Relaxed structures: In0.375Al0.125Ga0.5As0.375Sb0.625/Al0.5Ga0.5As0.375Sb0.625 on InAs(001)

Each layer is strained to the substrate's lattice, and an alloy is one quasirandom cell.

Bulk In0.375Al0.125Ga0.5As0.375Sb0.625, strained in its (001) plane (2 Al, 6 As, 8 Ga, 6 In and 10 Sb atoms), relaxed in r2SCAN+rVV10:
32
Lattice="8.6069 0 0 0 8.6069 0 0 0 12.2196" pbc="T T T"
Al 8.589 8.581 0.534
Al 4.337 0.092 0.617
Ga 0.039 4.316 0.638
In 4.251 4.23 0.74
Sb 2.129 0.046 2.064
As 2.004 4.259 2.111
Sb 6.489 8.541 2.201
Sb 6.585 4.355 2.253
In 2.104 6.371 3.657
In 2.003 2.236 3.793
Ga 6.495 6.435 3.805
In 6.589 2.155 3.931
Sb 4.352 6.33 5.309
Sb 4.253 2.279 5.441
Sb 8.553 6.454 5.427
As 0.043 2.187 5.552
Ga 8.601 0.092 6.859
In 4.328 8.566 6.943
Ga 0.062 4.247 6.959
Ga 4.225 4.349 7.052
As 2.111 4.372 8.407
Sb 6.48 4.278 8.49
Sb 2.03 8.526 8.46
Sb 6.592 0.031 8.554
Ga 2.011 6.349 9.909
In 2.122 2.237 10.004
Ga 6.604 6.427 10.001
Ga 6.495 2.18 10.098
Sb 4.283 6.502 11.324
As 4.391 2.1 11.42
As 0.032 6.4 11.435
As 8.529 2.187 11.526

Bulk Al0.5Ga0.5As0.375Sb0.625, strained in its (001) plane (8 Al, 6 As, 8 Ga and 10 Sb atoms), relaxed in r2SCAN+rVV10:
32
Lattice="8.6069 0 0 0 8.6069 0 0 0 11.6655" pbc="T T T"
Al 0.003 0.002 0.533
Al 4.293 0.123 0.612
Al 8.507 4.295 0.607
Ga 4.405 4.215 0.685
Sb 2.13 0.012 2.106
Sb 6.47 0.011 2.119
Sb 2.148 4.296 2.107
As 6.477 4.278 2.078
Al 6.456 6.313 3.526
Al 6.47 2.281 3.556
Ga 2.164 6.469 3.624
Al 2.142 2.141 3.657
Sb 8.584 2.173 5.144
Sb 4.322 6.433 5.139
Sb 8.598 6.429 5.123
Sb 4.328 2.17 5.154
Al 8.482 0.007 6.66
Ga 0.097 4.294 6.675
Ga 4.197 4.308 6.707
Ga 4.422 8.601 6.677
Sb 2.146 0.001 8.091
As 6.47 0.017 8.12
As 2.127 4.29 8.117
Sb 6.469 4.301 8.093
Ga 2.059 6.351 9.513
Ga 6.542 6.536 9.483
Al 6.462 2.074 9.559
Ga 2.142 2.24 9.559
As 4.316 2.182 10.892
As 8.592 2.165 10.907
Sb 4.317 6.442 10.913
As 8.586 6.438 10.912

A superlattice of the two layers (18 Al, 15 As, 20 Ga, 10 In and 33 Sb atoms), relaxed in r2SCAN:
96
Lattice="8.6069 0 0 0 8.6069 0 0 0 35.8276" pbc="T T T"
Al 4.37 0.001 0.709
Al 8.547 8.576 0.704
Ga 0.067 4.333 0.759
In 4.222 4.293 0.834
Sb 2.147 0.019 2.138
As 2.01 4.282 2.236
Sb 6.577 4.361 2.322
Sb 6.466 8.534 2.346
In 2.098 6.386 3.772
In 2.025 2.218 3.854
Ga 6.495 6.413 3.901
In 6.568 2.178 4.013
Sb 4.354 6.322 5.388
Sb 4.248 2.279 5.519
Sb 8.544 6.458 5.511
As 0.047 2.189 5.59
Ga 8.597 0.108 6.906
Ga 0.062 4.24 7.001
In 4.334 8.562 6.998
Ga 4.219 4.347 7.111
As 2.105 4.366 8.434
Sb 6.481 4.272 8.522
Sb 2.027 8.523 8.489
Sb 6.596 0.034 8.595
Ga 2.007 6.339 9.914
In 2.119 2.237 10.012
Ga 6.606 6.423 10.018
Ga 6.497 2.181 10.119
Sb 4.273 6.501 11.313
As 4.383 2.104 11.409
As 0.04 6.393 11.429
As 8.535 2.194 11.529
Al 0.007 8.578 12.71
Al 4.313 0.096 12.799
In 4.247 4.23 12.936
Ga 0.037 4.32 12.852
Sb 2.126 0.043 14.267
As 2.012 4.256 14.307
Sb 6.494 8.531 14.301
Sb 6.571 4.365 14.442
In 2.126 6.358 15.845
Ga 6.484 6.481 15.933
In 6.591 2.108 16.027
In 2.004 2.242 15.982
Sb 4.382 6.42 17.48
Sb 8.532 6.455 17.542
Sb 4.295 2.195 17.571
As 8.606 2.181 17.689
Al 8.595 0.085 18.974
Al 8.504 4.246 19.049
Al 4.314 8.59 18.987
Ga 4.409 4.33 19.09
Sb 6.456 0.008 20.532
Sb 2.158 4.328 20.507
As 6.467 4.296 20.487
Sb 2.15 8.592 20.48
Al 6.437 2.287 21.935
Al 6.47 6.32 21.925
Al 2.177 2.137 21.999
Ga 2.142 6.479 22.028
Sb 4.321 2.172 23.528
Sb 8.594 2.171 23.457
Sb 4.319 6.436 23.498
Sb 8.593 6.435 23.513
Al 8.483 0.026 25
Ga 0.099 4.278 25.008
Ga 4.421 8.599 25.021
Ga 4.196 4.313 25.051
Sb 2.146 0.006 26.414
As 6.47 0.023 26.442
As 2.127 4.289 26.435
Sb 6.47 4.297 26.413
Ga 2.059 6.351 27.813
Ga 6.543 6.537 27.784
Al 6.46 2.073 27.863
Ga 2.145 2.244 27.86
As 4.317 2.18 29.175
As 8.593 2.17 29.18
Sb 4.316 6.444 29.204
As 8.588 6.434 29.188
Al 0.012 0.002 30.435
Al 8.506 4.295 30.529
Al 4.288 0.129 30.554
Ga 4.41 4.207 30.618
Sb 2.111 0.022 32.02
Sb 6.493 0.012 32.003
Sb 2.143 4.282 32.005
As 6.485 4.277 31.993
Al 6.5 2.266 33.437
Al 6.466 6.328 33.402
Ga 2.157 6.455 33.49
Al 2.112 2.15 33.57
Sb 4.346 2.107 34.964
Sb 8.603 6.42 34.988
Sb 4.325 6.486 34.961
Sb 8.566 2.185 35.085
